Relaxed crystal structures

Co3Ni (Pm-3m), relaxed in PBE:
{"group": "Pm-3m", "cell": {"a": 3.52}, "sites": [["Ni", "1a", 0, 0, 0], ["Co", "3c", 0, 0.5, 0.5]]}

Co3Zn (Pm-3m), relaxed in PBE:
{"group": "Pm-3m", "cell": {"a": 3.591}, "sites": [["Zn", "1a", 0, 0, 0], ["Co", "3c", 0, 0.5, 0.5]]}
